Crystal record: Ba6AlBiSb (P-6)

This crystal was built from Ba6GaSb2 (P-62m; itself a constructed crystal) by replacing 50% of the Sb by Bi in an ordered pattern, then replacing Ga by Al.

r2SCAN: meta-GGA DFT (VASP), gave the structure
HSE06: hybrid DFT (VASP), at the r2SCAN geometry
PBEsol: plane-wave DFT (VASP), relaxed for itself
SevenNet-0: machine-learned potential, relaxed for itself

Computing times, on virtual CPUs of a shared Intel Xeon server
Method | k-points | One run
r2SCAN (VASP) | 4×4×6 | not given
r2SCAN (GPAW) | 4×4×6 | 4.1 min on 8 CPUs
PBEsol (VASP) | 4×4×6 | not given
r2SCAN+D3(BJ) (VASP) | 4×4×6 | not given
TASK (VASP) | 4×4×6 | not given
HSE06 (VASP) | 4×4×6 | not given
SevenNet-0 | n/a | under 1 s on 1 CPU
One run is the wall time to compute the 9-atom cell from scratch, at fixed geometry with those k-points, plus any analysis of its bands, orbitals and charges, which differs between methods. HSE06 (VASP) takes its exact exchange from every second k-point along each axis.

HSE06 tends to make a metal's bands too wide and its moments too large, so a GGA is often nearer to measurement. The density of states is a broadened average over interpolated bands, and can be 20% or more from the value at the Fermi level itself.

The crystal is hexagonal (P-6). Its primitive cell in extended XYZ format, in Å:
9
Lattice="9.2044 0 0 -4.6022 7.9712 0 0 0 5.3724" pbc="T T T"
Al 0 0 0
Bi 0 5.314 2.686
Sb 4.602 2.657 2.686
Ba 3.889 0.027 0
Ba 2.681 4.59 0
Ba 7.237 3.354 0
Ba 6.877 0.024 2.686
Ba 1.185 2.004 2.686
Ba 5.745 5.943 2.686

Property | r2SCAN | HSE06 | PBEsol | SevenNet-0
Formation energy (eV/atom) | −0.731 | n/a | −0.608 | −0.706
Volume per atom (Å³) | 43.80 | n/a | 41.22 | 43.79
Bulk modulus (GPa) | n/a | n/a | n/a | 22
Density of states at E_F (states/eV per atom) | 0.92 | 0.74 | 0.97 | n/a

It has no band gap in r2SCAN, and the states at the Fermi level are mainly Ba d. It has none in HSE06 either.

At 0 K, SevenNet-0 finds no imaginary vibration in a supercell of 18 atoms.